Relaxed structures from a DFT study of a neutral Ge atom on Si's site in clean Si(001)-2×1, with its top layer of Ge

They can include metastable forms and reference structures, such as a clean host or a free molecule. Learned potentials proposed many of the starting structures, and made any amorphous part.

A slab (Ge17H32Si207), relaxed in r2SCAN+rVV10 with the first 64 atoms held:
256
Lattice="15.3748 0 0 0 15.3748 0 0 0 32.5" pbc="T T F"
H 1.133 1.922 6
H 2.711 1.922 6
H 4.977 1.922 6
H 6.554 1.922 6
H 8.82 1.922 6
H 10.398 1.922 6
H 12.664 1.922 6
H 14.242 1.922 6
H 1.133 5.766 6
H 2.711 5.766 6
H 4.977 5.766 6
H 6.554 5.766 6
H 8.82 5.766 6
H 10.398 5.766 6
H 12.664 5.766 6
H 14.242 5.766 6
H 1.133 9.609 6
H 2.711 9.609 6
H 4.977 9.609 6
H 6.554 9.609 6
H 8.82 9.609 6
H 10.398 9.609 6
H 12.664 9.609 6
H 14.242 9.609 6
H 1.133 13.453 6
H 2.711 13.453 6
H 4.977 13.453 6
H 6.554 13.453 6
H 8.82 13.453 6
H 10.398 13.453 6
H 12.664 13.453 6
H 14.242 13.453 6
Si 0 1.922 6.968
Si 3.844 1.922 6.968
Si 7.687 1.922 6.968
Si 11.531 1.922 6.968
Si 0 5.766 6.968
Si 3.844 5.766 6.968
Si 7.687 5.766 6.968
Si 11.531 5.766 6.968
Si 0 9.609 6.968
Si 3.844 9.609 6.968
Si 7.687 9.609 6.968
Si 11.531 9.609 6.968
Si 0 13.453 6.968
Si 3.844 13.453 6.968
Si 7.687 13.453 6.968
Si 11.531 13.453 6.968
Si 0 0 8.327
Si 3.844 0 8.327
Si 7.687 0 8.327
Si 11.531 0 8.327
Si 0 3.844 8.327
Si 3.844 3.844 8.327
Si 7.687 3.844 8.327
Si 11.531 3.844 8.327
Si 0 7.687 8.327
Si 3.844 7.687 8.327
Si 7.687 7.687 8.327
Si 11.531 7.687 8.327
Si 0 11.531 8.327
Si 3.844 11.531 8.327
Si 7.687 11.531 8.327
Si 11.531 11.531 8.327
Si 1.922 0 9.681
Si 5.766 0 9.687
Si 9.609 0 9.681
Si 13.453 0 9.687
Si 1.922 3.844 9.681
Si 5.766 3.844 9.687
Si 9.61 3.844 9.682
Si 13.453 3.844 9.687
Si 1.922 7.687 9.681
Si 5.765 7.687 9.687
Si 9.609 7.687 9.682
Si 13.453 7.687 9.687
Si 1.922 11.531 9.681
Si 5.766 11.531 9.687
Si 9.61 11.531 9.682
Si 13.453 11.531 9.687
Si 1.922 1.921 11.037
Si 5.766 1.922 11.048
Si 9.609 1.922 11.038
Si 13.453 1.922 11.048
Si 1.922 5.766 11.037
Si 5.766 5.765 11.048
Si 9.609 5.766 11.038
Si 13.453 5.766 11.048
Si 1.922 9.609 11.037
Si 5.766 9.609 11.048
Si 9.609 9.609 11.038
Si 13.453 9.609 11.048
Si 1.922 13.454 11.037
Si 5.766 13.453 11.048
Si 9.609 13.453 11.038
Si 13.453 13.453 11.048
Si 0.007 1.921 12.401
Si 3.837 1.921 12.401
Si 7.694 1.922 12.402
Si 11.525 1.922 12.402
Si 0.006 5.765 12.401
Si 3.838 5.766 12.401
Si 7.693 5.765 12.401
Si 11.525 5.766 12.402
Si 0.006 9.609 12.401
Si 3.837 9.609 12.401
Si 7.694 9.609 12.401
Si 11.525 9.609 12.402
Si 0.006 13.453 12.401
Si 3.837 13.454 12.401
Si 7.694 13.453 12.402
Si 11.525 13.454 12.402
Si 0.013 0 13.761
Si 3.838 0 13.762
Si 7.701 0 13.761
Si 11.525 0 13.762
Si 0.007 3.843 13.759
Si 3.829 3.843 13.758
Si 7.694 3.843 13.761
Si 11.518 3.844 13.76
Si 0.013 7.687 13.76
Si 3.837 7.688 13.76
Si 7.7 7.687 13.76
Si 11.525 7.688 13.761
Si 0.007 11.531 13.759
Si 3.829 11.533 13.758
Si 7.693 11.531 13.761
Si 11.518 11.531 13.76
Si 1.926 0 15.14
Si 5.771 0 15.101
Si 9.614 0 15.14
Si 13.458 0 15.101
Si 1.918 3.843 15.139
Si 5.759 3.842 15.097
Si 9.605 3.844 15.14
Si 13.45 3.842 15.097
Si 1.926 7.687 15.14
Si 5.77 7.687 15.099
Si 9.613 7.687 15.139
Si 13.458 7.687 15.1
Si 1.918 11.531 15.139
Si 5.759 11.533 15.097
Si 9.605 11.53 15.14
Si 13.45 11.532 15.097
Si 5.762 5.763 16.447
Si 13.456 5.763 16.448
Si 5.762 9.612 16.446
Si 13.455 9.612 16.448
Si 1.922 1.922 16.508
Si 5.766 1.922 16.451
Si 9.61 1.922 16.508
Si 13.454 1.923 16.451
Si 1.922 5.765 16.507
Si 9.609 5.767 16.508
Si 1.922 9.609 16.507
Si 9.609 9.608 16.508
Si 1.922 13.453 16.507
Si 5.766 13.453 16.451
Si 9.61 13.452 16.508
Si 13.454 13.452 16.451
Si 3.873 1.923 17.839
Si 7.659 1.922 17.839
Si 11.561 1.923 17.838
Si 15.346 1.922 17.839
Si 3.872 5.765 17.838
Si 7.653 5.763 17.833
Si 11.564 5.762 17.835
Si 15.346 5.766 17.838
Si 3.873 9.61 17.838
Si 7.653 9.612 17.833
Si 11.564 9.612 17.835
Si 15.346 9.609 17.838
Si 3.873 13.452 17.839
Si 7.659 13.453 17.839
Si 11.561 13.45 17.838
Si 15.346 13.453 17.838
Si 3.87 0 19.197
Si 7.622 0 19.198
Si 11.559 0 19.194
Si 15.309 0 19.198
Si 3.911 3.844 19.199
Si 7.663 3.845 19.199
Si 11.599 3.844 19.2
Si 15.35 3.844 19.197
Si 3.865 7.688 19.197
Si 7.588 7.687 19.18
Si 11.582 7.687 19.182
Si 15.31 7.687 19.199
Si 3.911 11.531 19.199
Si 7.663 11.53 19.198
Si 11.599 11.53 19.2
Si 15.35 11.531 19.197
Si 1.898 0.001 20.462
Si 9.589 0 20.459
Si 1.947 3.844 20.462
Si 9.635 3.838 20.465
Si 1.897 7.688 20.463
Ge 9.578 7.687 20.465
Si 1.947 11.532 20.462
Si 9.634 11.537 20.465
Si 5.74 0 20.646
Si 13.427 -0.001 20.645
Si 5.793 3.844 20.647
Si 13.481 3.844 20.647
Si 5.73 7.687 20.648
Si 13.432 7.687 20.649
Si 5.793 11.532 20.647
Si 13.481 11.531 20.647
Si 1.923 1.923 21.804
Si 9.611 1.916 21.8
Si 9.61 5.736 21.835
Si 1.922 5.766 21.803
Si 1.922 9.611 21.803
Si 9.61 9.638 21.833
Si 1.923 13.454 21.803
Si 9.611 13.458 21.801
Si 5.767 1.921 22.038
Si 13.453 1.921 22.038
Si 5.766 5.765 22.04
Si 13.453 5.764 22.041
Si 5.766 9.61 22.04
Si 13.453 9.61 22.041
Si 5.767 13.453 22.038
Si 13.453 13.453 22.038
Si 0.077 1.791 23.304
Si 7.768 1.793 23.3
Si 11.454 2.05 23.303
Si 3.768 2.05 23.304
Si 3.766 5.636 23.306
Si 11.461 5.632 23.321
Si 0.078 5.893 23.305
Si 7.757 5.891 23.323
Si 0.078 9.479 23.305
Si 7.757 9.485 23.322
Si 3.766 9.738 23.305
Si 11.461 9.741 23.319
Si 3.768 13.323 23.305
Si 11.454 13.323 23.304
Si 0.078 13.581 23.304
Si 7.768 13.583 23.301
Ge 2.908 -0.001 24.115
Ge 10.593 -0.001 24.114
Ge 0.937 3.841 24.117
Ge 8.619 3.843 24.128
Ge 2.907 7.687 24.116
Ge 10.599 7.686 24.123
Ge 0.937 11.53 24.117
Ge 8.62 11.533 24.129
Ge 0.528 -0.001 24.914
Ge 8.213 0.001 24.913
Ge 3.318 3.842 24.915
Ge 11.005 3.834 24.924
Ge 0.527 7.686 24.914
Ge 8.219 7.688 24.92
Ge 3.318 11.531 24.915
Ge 11.005 11.538 24.924

A slab (Ge17H32Si207), relaxed in r2SCAN+rVV10 with the first 64 atoms held:
256
Lattice="15.3748 0 0 0 15.3748 0 0 0 32.5" pbc="T T F"
H 1.133 1.922 6
H 2.711 1.922 6
H 4.977 1.922 6
H 6.554 1.922 6
H 8.82 1.922 6
H 10.398 1.922 6
H 12.664 1.922 6
H 14.242 1.922 6
H 1.133 5.766 6
H 2.711 5.766 6
H 4.977 5.766 6
H 6.554 5.766 6
H 8.82 5.766 6
H 10.398 5.766 6
H 12.664 5.766 6
H 14.242 5.766 6
H 1.133 9.609 6
H 2.711 9.609 6
H 4.977 9.609 6
H 6.554 9.609 6
H 8.82 9.609 6
H 10.398 9.609 6
H 12.664 9.609 6
H 14.242 9.609 6
H 1.133 13.453 6
H 2.711 13.453 6
H 4.977 13.453 6
H 6.554 13.453 6
H 8.82 13.453 6
H 10.398 13.453 6
H 12.664 13.453 6
H 14.242 13.453 6
Si 0 1.922 6.968
Si 3.844 1.922 6.968
Si 7.687 1.922 6.968
Si 11.531 1.922 6.968
Si 0 5.766 6.968
Si 3.844 5.766 6.968
Si 7.687 5.766 6.968
Si 11.531 5.766 6.968
Si 0 9.609 6.968
Si 3.844 9.609 6.968
Si 7.687 9.609 6.968
Si 11.531 9.609 6.968
Si 0 13.453 6.968
Si 3.844 13.453 6.968
Si 7.687 13.453 6.968
Si 11.531 13.453 6.968
Si 0 0 8.327
Si 3.844 0 8.327
Si 7.687 0 8.327
Si 11.531 0 8.327
Si 0 3.844 8.327
Si 3.844 3.844 8.327
Si 7.687 3.844 8.327
Si 11.531 3.844 8.327
Si 0 7.687 8.327
Si 3.844 7.687 8.327
Si 7.687 7.687 8.327
Si 11.531 7.687 8.327
Si 0 11.531 8.327
Si 3.844 11.531 8.327
Si 7.687 11.531 8.327
Si 11.531 11.531 8.327
Si 1.922 -0.001 9.681
Si 5.766 0 9.687
Si 9.609 0 9.682
Si 13.453 -0.001 9.687
Si 1.921 3.844 9.681
Si 5.765 3.844 9.687
Si 9.609 3.844 9.682
Si 13.453 3.844 9.687
Si 1.922 7.688 9.681
Si 5.766 7.687 9.687
Si 9.61 7.688 9.682
Si 13.453 7.687 9.687
Si 1.921 11.532 9.681
Si 5.766 11.531 9.687
Si 9.609 11.531 9.682
Si 13.453 11.532 9.687
Si 1.921 1.921 11.036
Si 5.766 1.922 11.048
Si 9.609 1.922 11.038
Si 13.454 1.921 11.046
Si 1.922 5.766 11.037
Si 5.765 5.766 11.048
Si 9.609 5.766 11.038
Si 13.453 5.766 11.048
Si 1.921 9.61 11.036
Si 5.766 9.609 11.048
Si 9.609 9.61 11.038
Si 13.454 9.61 11.046
Si 1.922 13.453 11.038
Si 5.766 13.453 11.049
Si 9.609 13.453 11.038
Si 13.453 13.453 11.048
Si 0.006 1.921 12.402
Si 3.836 1.92 12.399
Si 7.693 1.921 12.402
Si 11.527 1.92 12.399
Si 0.006 5.765 12.402
Si 3.837 5.766 12.401
Si 7.693 5.765 12.401
Si 11.526 5.766 12.401
Si 0.006 9.609 12.402
Si 3.836 9.612 12.399
Si 7.693 9.609 12.402
Si 11.527 9.612 12.399
Si 0.006 13.453 12.402
Si 3.838 13.453 12.402
Si 7.693 13.453 12.403
Si 11.525 13.453 12.402
Si 0.006 -0.001 13.762
Si 3.831 0 13.761
Si 7.693 0 13.762
Si 11.518 0 13.761
Si 0.013 3.843 13.761
Si 3.835 3.841 13.757
Si 7.701 3.844 13.761
Si 11.528 3.841 13.757
Si 0.006 7.687 13.761
Si 3.827 7.691 13.757
Si 7.693 7.686 13.762
Si 11.521 7.691 13.757
Si 0.013 11.531 13.761
Si 3.838 11.531 13.762
Si 7.7 11.53 13.761
Si 11.525 11.532 13.762
Si 1.918 0 15.141
Si 5.761 0 15.102
Si 9.605 0 15.141
Si 13.448 0 15.101
Si 1.926 3.843 15.14
Si 5.766 3.84 15.095
Si 9.618 3.84 15.135
Si 13.458 3.843 15.101
Si 1.918 7.688 15.14
Si 5.756 7.692 15.095
Si 9.61 7.691 15.135
Si 13.448 7.688 15.101
Si 1.926 11.531 15.141
Si 5.771 11.531 15.102
Si 9.613 11.531 15.141
Si 13.458 11.531 15.101
Si 5.737 5.766 16.432
Si 1.922 1.922 16.508
Si 5.765 1.922 16.453
Si 9.609 1.922 16.509
Si 13.453 1.922 16.452
Si 1.918 5.765 16.508
Si 9.636 5.766 16.489
Si 13.457 5.766 16.452
Si 1.922 9.609 16.508
Si 5.765 9.609 16.454
Si 9.61 9.609 16.509
Si 13.453 9.609 16.452
Si 1.922 13.453 16.509
Si 5.766 13.453 16.453
Si 9.609 13.453 16.509
Si 13.453 13.453 16.452
Si 3.872 1.921 17.84
Si 7.658 1.916 17.841
Si 11.56 1.92 17.839
Si 15.346 1.923 17.839
Si 3.866 5.766 17.84
Ge 7.657 5.766 17.841
Si 11.567 5.766 17.84
Si 15.346 5.765 17.84
Si 3.872 9.609 17.84
Si 7.659 9.617 17.841
Si 11.56 9.609 17.839
Si 15.346 9.61 17.839
Si 3.873 13.453 17.84
Si 7.659 13.453 17.841
Si 11.56 13.453 17.84
Si 15.346 13.453 17.84
Si 3.911 0 19.201
Si 11.598 0 19.2
Si 15.35 0 19.198
Si 3.869 3.843 19.198
Si 7.62 3.816 19.221
Si 11.556 3.842 19.198
Si 15.308 3.843 19.2
Si 3.912 7.688 19.2
Si 7.664 7.715 19.22
Si 11.599 7.688 19.199
Si 15.351 7.688 19.198
Si 3.869 11.532 19.199
Si 7.62 11.535 19.202
Si 11.556 11.531 19.198
Si 15.308 11.531 19.2
Si 7.662 15.372 19.2
Si 1.947 0.001 20.464
Si 9.635 0 20.465
Si 1.898 3.845 20.464
Si 9.588 3.838 20.471
Si 1.948 7.689 20.464
Si 9.64 7.692 20.472
Si 1.897 11.533 20.464
Si 9.585 11.531 20.465
Si 5.792 0 20.65
Si 13.48 0 20.647
Si 13.425 3.842 20.648
Si 13.481 7.688 20.647
Si 5.738 11.532 20.65
Si 13.425 11.53 20.648
Si 5.734 3.838 20.655
Si 5.789 7.693 20.656
Si 1.923 1.923 21.806
Si 9.613 1.918 21.812
Si 1.923 5.767 21.804
Si 9.608 5.765 21.806
Si 1.923 9.611 21.806
Si 9.614 9.613 21.813
Si 1.921 13.455 21.806
Si 9.61 13.453 21.805
Si 5.763 1.918 22.047
Si 13.453 1.921 22.04
Si 5.766 5.765 22.042
Si 13.453 5.765 22.039
Si 5.763 9.613 22.047
Si 13.454 9.609 22.04
Si 5.765 13.453 22.042
Si 13.452 13.452 22.039
Si 3.764 1.789 23.312
Si 11.457 1.79 23.312
Si 0.078 2.049 23.305
Si 7.765 2.05 23.31
Si 0.077 5.635 23.305
Si 7.765 5.637 23.308
Si 3.766 5.893 23.306
Si 11.455 5.893 23.306
Si 3.765 9.482 23.312
Si 11.459 9.481 23.313
Si 0.078 9.737 23.305
Si 7.765 9.74 23.31
Si 0.075 13.322 23.306
Si 7.766 13.325 23.306
Si 3.765 13.581 23.308
Si 11.454 13.581 23.305
Ge 8.627 0 24.121
Ge 2.906 3.842 24.119
Ge 10.597 3.842 24.118
Ge 0.936 7.685 24.117
Ge 8.624 7.689 24.119
Ge 2.902 11.531 24.121
Ge 10.597 11.531 24.121
Ge 0.934 15.372 24.118
Ge 0.525 3.842 24.915
Ge 8.218 3.844 24.917
Ge 3.315 7.685 24.917
Ge 11.004 7.685 24.917
Ge 0.523 11.53 24.916
Ge 8.216 11.534 24.918
Ge 3.311 15.371 24.919
Ge 11.007 15.37 24.92

A slab (Ge17H32Si207), relaxed in r2SCAN+rVV10 with the first 64 atoms held:
256
Lattice="15.3748 0 0 0 15.3748 0 0 0 32.5" pbc="T T F"
H 1.133 1.922 6
H 2.711 1.922 6
H 4.977 1.922 6
H 6.554 1.922 6
H 8.82 1.922 6
H 10.398 1.922 6
H 12.664 1.922 6
H 14.242 1.922 6
H 1.133 5.766 6
H 2.711 5.766 6
H 4.977 5.766 6
H 6.554 5.766 6
H 8.82 5.766 6
H 10.398 5.766 6
H 12.664 5.766 6
H 14.242 5.766 6
H 1.133 9.609 6
H 2.711 9.609 6
H 4.977 9.609 6
H 6.554 9.609 6
H 8.82 9.609 6
H 10.398 9.609 6
H 12.664 9.609 6
H 14.242 9.609 6
H 1.133 13.453 6
H 2.711 13.453 6
H 4.977 13.453 6
H 6.554 13.453 6
H 8.82 13.453 6
H 10.398 13.453 6
H 12.664 13.453 6
H 14.242 13.453 6
Si 0 1.922 6.968
Si 3.844 1.922 6.968
Si 7.687 1.922 6.968
Si 11.531 1.922 6.968
Si 0 5.766 6.968
Si 3.844 5.766 6.968
Si 7.687 5.766 6.968
Si 11.531 5.766 6.968
Si 0 9.609 6.968
Si 3.844 9.609 6.968
Si 7.687 9.609 6.968
Si 11.531 9.609 6.968
Si 0 13.453 6.968
Si 3.844 13.453 6.968
Si 7.687 13.453 6.968
Si 11.531 13.453 6.968
Si 0 0 8.327
Si 3.844 0 8.327
Si 7.687 0 8.327
Si 11.531 0 8.327
Si 0 3.844 8.327
Si 3.844 3.844 8.327
Si 7.687 3.844 8.327
Si 11.531 3.844 8.327
Si 0 7.687 8.327
Si 3.844 7.687 8.327
Si 7.687 7.687 8.327
Si 11.531 7.687 8.327
Si 0 11.531 8.327
Si 3.844 11.531 8.327
Si 7.687 11.531 8.327
Si 11.531 11.531 8.327
Si 1.921 -0.001 9.681
Si 5.766 0 9.687
Si 9.609 0 9.682
Si 13.453 -0.001 9.687
Si 1.922 3.844 9.681
Si 5.766 3.844 9.687
Si 9.61 3.844 9.682
Si 13.453 3.843 9.687
Si 1.921 7.688 9.682
Si 5.765 7.688 9.687
Si 9.609 7.688 9.682
Si 13.453 7.688 9.687
Si 1.922 11.532 9.681
Si 5.766 11.531 9.687
Si 9.609 11.531 9.682
Si 13.453 11.532 9.687
Si 1.921 1.921 11.036
Si 5.766 1.922 11.048
Si 9.609 1.922 11.038
Si 13.454 1.921 11.047
Si 1.922 5.765 11.038
Si 5.765 5.766 11.048
Si 9.61 5.766 11.038
Si 13.453 5.766 11.048
Si 1.921 9.61 11.036
Si 5.766 9.609 11.048
Si 9.609 9.609 11.038
Si 13.454 9.61 11.047
Si 1.922 13.453 11.038
Si 5.766 13.453 11.048
Si 9.609 13.453 11.038
Si 13.453 13.453 11.048
Si 0.006 1.921 12.402
Si 3.836 1.92 12.399
Si 7.694 1.922 12.402
Si 11.527 1.92 12.399
Si 0.006 5.765 12.402
Si 3.837 5.766 12.401
Si 7.693 5.765 12.401
Si 11.526 5.766 12.401
Si 0.006 9.61 12.402
Si 3.836 9.611 12.399
Si 7.693 9.609 12.402
Si 11.527 9.611 12.399
Si 0.006 13.452 12.402
Si 3.838 13.453 12.402
Si 7.693 13.452 12.402
Si 11.525 13.453 12.402
Si 0.013 -0.001 13.761
Si 3.838 0 13.762
Si 7.7 0 13.761
Si 11.525 0 13.762
Si 0.006 3.843 13.761
Si 3.828 3.841 13.757
Si 7.693 3.844 13.762
Si 11.521 3.841 13.757
Si 0.013 7.687 13.761
Si 3.835 7.691 13.757
Si 7.701 7.686 13.761
Si 11.528 7.691 13.757
Si 0.006 11.531 13.762
Si 3.831 11.532 13.761
Si 7.693 11.531 13.762
Si 11.518 11.531 13.761
Si 1.926 0 15.141
Si 5.771 0 15.102
Si 9.613 0 15.141
Si 13.458 0 15.101
Si 1.918 3.843 15.14
Si 5.756 3.84 15.095
Si 9.61 3.84 15.135
Si 13.449 3.843 15.101
Si 1.926 7.688 15.14
Si 5.766 7.691 15.095
Si 9.618 7.691 15.135
Si 13.458 7.688 15.1
Si 1.918 11.531 15.141
Si 5.761 11.531 15.102
Si 9.605 11.531 15.141
Si 13.448 11.531 15.101
Si 5.737 5.766 16.433
Si 1.922 1.922 16.508
Si 5.765 1.922 16.453
Si 9.61 1.922 16.509
Si 13.453 1.922 16.452
Si 1.918 5.766 16.508
Si 9.636 5.765 16.489
Si 13.457 5.766 16.452
Si 1.922 9.609 16.508
Si 5.765 9.609 16.453
Si 9.609 9.609 16.509
Si 13.453 9.609 16.452
Si 1.922 13.453 16.508
Si 5.766 13.453 16.453
Si 9.609 13.453 16.508
Si 13.453 13.453 16.453
Si 3.872 1.922 17.84
Si 7.659 1.914 17.841
Si 11.561 1.921 17.839
Si 15.346 1.921 17.84
Si 3.865 5.765 17.84
Ge 7.657 5.765 17.841
Si 11.567 5.765 17.839
Si 15.346 5.767 17.84
Si 3.872 9.61 17.84
Si 7.658 9.615 17.841
Si 11.56 9.61 17.839
Si 15.346 9.609 17.84
Si 3.873 13.452 17.84
Si 7.659 13.453 17.84
Si 11.56 13.452 17.84
Si 15.346 13.454 17.84
Si 3.869 0 19.199
Si 11.556 -0.001 19.198
Si 15.308 0 19.2
Si 3.912 3.843 19.2
Si 7.664 3.816 19.22
Si 11.599 3.843 19.199
Si 15.351 3.844 19.198
Si 3.869 7.688 19.199
Si 7.62 7.715 19.221
Si 11.555 7.688 19.198
Si 15.308 7.688 19.2
Si 3.911 11.531 19.2
Si 7.662 11.534 19.199
Si 11.598 11.531 19.2
Si 15.35 11.531 19.198
Si 7.62 15.371 19.202
Si 1.897 0.001 20.465
Si 9.585 -0.001 20.465
Si 1.948 3.844 20.464
Si 9.64 3.838 20.471
Si 1.898 7.689 20.465
Si 9.588 7.692 20.471
Si 1.947 11.532 20.464
Si 9.634 11.53 20.464
Si 13.425 0 20.648
Si 13.481 3.844 20.648
Si 13.425 7.688 20.648
Si 5.792 11.532 20.65
Si 13.48 11.531 20.648
Si 5.738 -0.001 20.65
Si 5.79 3.839 20.655
Si 5.734 7.692 20.656
Si 1.923 1.923 21.806
Si 9.614 1.917 21.812
Si 1.923 5.766 21.805
Si 9.609 5.765 21.806
Si 1.923 9.611 21.806
Si 9.613 9.612 21.811
Si 1.922 13.454 21.805
Si 9.61 13.451 21.805
Si 5.763 1.918 22.046
Si 13.453 1.921 22.04
Si 5.766 5.765 22.042
Si 13.453 5.766 22.039
Si 5.763 9.613 22.047
Si 13.452 9.609 22.04
Si 5.764 13.452 22.042
Si 13.452 13.453 22.039
Si 0.077 1.791 23.306
Si 7.765 1.792 23.309
Si 3.764 2.048 23.311
Si 11.458 2.05 23.313
Si 3.766 5.636 23.307
Si 11.454 5.638 23.307
Si 0.077 5.893 23.305
Si 7.765 5.895 23.309
Si 0.077 9.479 23.306
Si 7.766 9.482 23.308
Si 3.764 9.741 23.311
Si 11.457 9.741 23.312
Si 3.765 13.323 23.309
Si 11.454 13.324 23.306
Si 0.076 13.58 23.305
Si 7.765 13.582 23.307
Ge 10.596 0 24.12
Ge 0.936 3.842 24.118
Ge 8.625 3.844 24.119
Ge 2.906 7.687 24.117
Ge 10.596 7.689 24.119
Ge 0.934 11.53 24.119
Ge 8.626 11.532 24.122
Ge 2.903 15.373 24.12
Ge 8.216 -0.001 24.918
Ge 3.315 3.844 24.918
Ge 11.005 3.846 24.917
Ge 0.527 7.685 24.914
Ge 8.217 7.688 24.916
Ge 3.312 11.533 24.921
Ge 11.007 11.535 24.922
Ge 0.524 15.373 24.916
